Relaxed structures: F-43m ZnSe(110) on Fm-3m K2Te(111)

5 cells of ZnSe(110) on 4 of K2Te(111), with [001] along [10-1]; the film is strained by +1.9% and −0.2% in the plane and −0.7% along its normal. The learned potential PET-MAD placed the film on the substrate, for up to three pairs of terminations. DFT then relaxed up to 6 Å on each side of the interface, with the rest of the substrate held and the rest of the film rigid, and the same atoms of each slab alone.

The interface (32 K, 50 Se, 16 Te and 50 Zn atoms), relaxed in r2SCAN+rVV10:
148
Lattice="5.7496 0 0 0 19.9171 0 0 0 50.4" pbc="T T F"
K 5.748 3.322 6.5
K 2.874 8.302 6.5
K 5.748 13.281 6.5
K 2.874 18.26 6.5
Te 0 0.001 7.605
Te 2.875 4.98 7.605
Te 0 9.959 7.605
Te 2.875 14.938 7.605
K 2.883 1.669 8.819
K 0.008 6.648 8.819
K 2.883 11.627 8.819
K 0.008 16.607 8.819
K 0 0 11.153
K 2.875 4.979 11.153
K 0 9.959 11.153
K 2.875 14.938 11.153
Te 2.875 1.66 12.326
Te 0 6.639 12.326
Te 2.875 11.618 12.326
Te 0 16.598 12.326
K 0 3.32 13.5
K 2.875 8.299 13.5
K 0 13.278 13.5
K 2.875 18.257 13.5
K 2.875 1.66 15.847
K 0 6.639 15.847
K 2.875 11.618 15.847
K 0 16.598 15.847
Te 0 3.32 17.021
Te 2.875 8.299 17.021
Te 0 13.278 17.021
Te 2.875 18.257 17.021
K 0 0 18.194
K 2.875 4.979 18.194
K 0 9.959 18.194
K 2.875 14.938 18.194
K 2.865 8.253 20.539
K 5.71 13.299 20.544
K 2.902 18.25 20.545
K 5.725 3.348 20.575
Te 0.019 9.927 21.712
Te 0.072 19.914 21.728
Te 2.787 5.01 21.83
Te 2.795 14.94 21.765
K 2.887 11.589 22.626
K 2.964 1.651 22.817
K 5.671 16.608 22.935
K 5.647 6.681 22.983
Se 3.789 3.748 25.746
Se 3.745 7.781 25.727
Se 3.768 11.771 25.785
Se 3.771 15.783 25.77
Se 3.771 19.746 25.768
Zn 2.612 5.748 26.257
Zn 2.593 9.775 26.35
Zn 2.606 13.781 26.316
Zn 2.631 17.769 26.413
Zn 2.638 1.8 26.486
Zn 5.079 3.802 27.802
Se 0.789 5.785 27.849
Zn 5.069 7.767 27.775
Zn 5.104 11.771 27.821
Zn 5.071 15.756 27.817
Zn 5.095 19.735 27.808
Se 0.768 1.811 27.948
Se 0.769 9.763 27.897
Se 0.783 13.771 27.884
Se 0.774 17.743 27.916
Se 3.673 3.81 29.849
Se 3.678 7.776 29.834
Se 3.674 11.764 29.845
Se 3.679 19.732 29.85
Zn 2.253 1.812 29.907
Zn 2.222 5.796 29.863
Zn 2.238 9.766 29.879
Zn 2.233 13.755 29.877
Se 3.67 15.747 29.857
Zn 2.241 17.743 29.893
Se 0.783 1.807 31.839
Zn 5.101 3.799 31.84
Se 0.783 5.79 31.839
Zn 5.101 7.782 31.84
Se 0.783 9.774 31.839
Zn 5.101 11.766 31.84
Se 0.783 13.757 31.839
Zn 5.101 15.749 31.84
Se 0.783 17.741 31.839
Zn 5.101 19.733 31.84
Zn 2.226 1.807 33.822
Se 3.658 3.799 33.821
Zn 2.226 5.79 33.822
Se 3.658 7.782 33.821
Zn 2.226 9.774 33.822
Se 3.658 11.765 33.821
Zn 2.226 13.757 33.822
Se 3.658 15.749 33.821
Zn 2.226 17.741 33.822
Se 3.658 19.732 33.821
Se 0.783 1.807 35.804
Zn 5.101 3.799 35.804
Se 0.783 5.79 35.804
Zn 5.101 7.782 35.804
Se 0.783 9.774 35.804
Zn 5.101 11.766 35.804
Se 0.783 13.757 35.804
Zn 5.101 15.749 35.804
Se 0.783 17.741 35.804
Zn 5.101 19.733 35.804
Zn 2.226 1.807 37.786
Se 3.658 3.799 37.786
Zn 2.226 5.79 37.786
Se 3.658 7.782 37.786
Zn 2.226 9.774 37.786
Se 3.658 11.765 37.786
Zn 2.226 13.757 37.786
Se 3.658 15.749 37.786
Zn 2.226 17.741 37.786
Se 3.658 19.732 37.786
Zn 5.11 3.805 39.742
Zn 5.11 7.788 39.742
Zn 5.11 11.771 39.742
Zn 5.11 15.755 39.742
Zn 5.11 19.738 39.742
Se 0.799 1.812 39.781
Se 0.799 5.796 39.781
Se 0.799 9.779 39.781
Se 0.799 13.762 39.781
Se 0.799 17.746 39.781
Se 3.653 3.808 41.727
Se 3.653 7.791 41.727
Se 3.653 11.774 41.727
Se 3.653 15.758 41.727
Se 3.653 19.741 41.727
Zn 2.215 1.817 41.821
Zn 2.215 5.8 41.821
Zn 2.215 9.783 41.821
Zn 2.215 13.767 41.821
Zn 2.215 17.75 41.821
Zn 5.512 3.808 43.233
Zn 5.512 7.792 43.233
Zn 5.512 11.775 43.233
Zn 5.512 15.758 43.233
Zn 5.512 19.742 43.233
Se 0.897 1.816 43.863
Se 0.897 5.8 43.863
Se 0.897 9.783 43.863
Se 0.897 13.766 43.863
Se 0.897 17.75 43.863

The strained slab of F-43m ZnSe(110) alone (50 Se and 50 Zn atoms), relaxed in r2SCAN+rVV10:
100
Lattice="5.7496 0 0 0 19.9171 0 0 0 32" pbc="T T F"
Se 3.766 3.8 6.949
Se 3.764 11.767 6.949
Se 3.764 15.751 6.949
Se 3.764 19.734 6.949
Se 3.764 7.783 6.95
Zn 2.633 1.809 7.58
Zn 2.632 5.791 7.58
Zn 2.632 9.776 7.58
Zn 2.632 13.759 7.58
Zn 2.632 17.743 7.58
Zn 5.084 3.8 8.992
Zn 5.083 7.783 8.993
Zn 5.083 11.767 8.992
Zn 5.083 15.75 8.991
Zn 5.084 19.734 8.992
Se 0.772 1.807 9.088
Se 0.772 5.79 9.086
Se 0.771 9.774 9.086
Se 0.771 13.758 9.087
Se 0.772 17.741 9.087
Se 3.668 3.796 11.032
Se 3.668 7.779 11.033
Se 3.667 11.762 11.033
Se 3.667 15.746 11.032
Se 3.668 19.73 11.032
Zn 2.229 1.805 11.072
Zn 2.229 5.788 11.072
Zn 2.228 9.771 11.071
Zn 2.228 13.755 11.071
Zn 2.228 17.739 11.071
Se 0.774 1.799 13.027
Zn 5.092 3.791 13.028
Se 0.774 5.782 13.027
Zn 5.092 7.774 13.028
Se 0.774 9.766 13.027
Zn 5.092 11.758 13.028
Se 0.774 13.749 13.027
Zn 5.092 15.741 13.028
Se 0.774 17.733 13.027
Zn 5.092 19.724 13.028
Zn 2.217 1.799 15.01
Se 3.649 3.791 15.009
Zn 2.217 5.782 15.01
Se 3.649 7.774 15.009
Zn 2.217 9.766 15.01
Se 3.649 11.757 15.009
Zn 2.217 13.749 15.01
Se 3.649 15.741 15.009
Zn 2.217 17.733 15.01
Se 3.649 19.724 15.009
Se 0.774 1.799 16.992
Zn 5.092 3.791 16.992
Se 0.774 5.782 16.992
Zn 5.092 7.774 16.992
Se 0.774 9.766 16.992
Zn 5.092 11.758 16.992
Se 0.774 13.749 16.992
Zn 5.092 15.741 16.992
Se 0.774 17.733 16.992
Zn 5.092 19.724 16.992
Zn 2.217 1.799 18.974
Se 3.649 3.791 18.974
Zn 2.217 5.782 18.974
Se 3.649 7.774 18.974
Zn 2.217 9.766 18.974
Se 3.649 11.757 18.974
Zn 2.217 13.749 18.974
Se 3.649 15.741 18.974
Zn 2.217 17.733 18.974
Se 3.649 19.724 18.974
Zn 5.101 3.797 20.93
Zn 5.101 7.78 20.93
Zn 5.101 11.764 20.93
Zn 5.101 15.747 20.93
Zn 5.101 19.73 20.93
Se 0.79 1.804 20.969
Se 0.79 5.788 20.969
Se 0.79 9.771 20.969
Se 0.79 13.755 20.969
Se 0.79 17.738 20.969
Se 3.643 3.8 22.915
Se 3.643 7.783 22.915
Se 3.643 11.766 22.915
Se 3.643 15.75 22.915
Se 3.643 19.733 22.915
Zn 2.206 1.808 23.009
Zn 2.206 5.792 23.009
Zn 2.206 9.775 23.009
Zn 2.206 13.759 23.009
Zn 2.206 17.742 23.009
Zn 5.503 3.8 24.421
Zn 5.503 7.784 24.421
Zn 5.503 11.767 24.421
Zn 5.503 15.75 24.421
Zn 5.503 19.734 24.421
Se 0.887 1.808 25.052
Se 0.887 5.792 25.052
Se 0.887 9.775 25.052
Se 0.887 13.758 25.052
Se 0.887 17.742 25.052
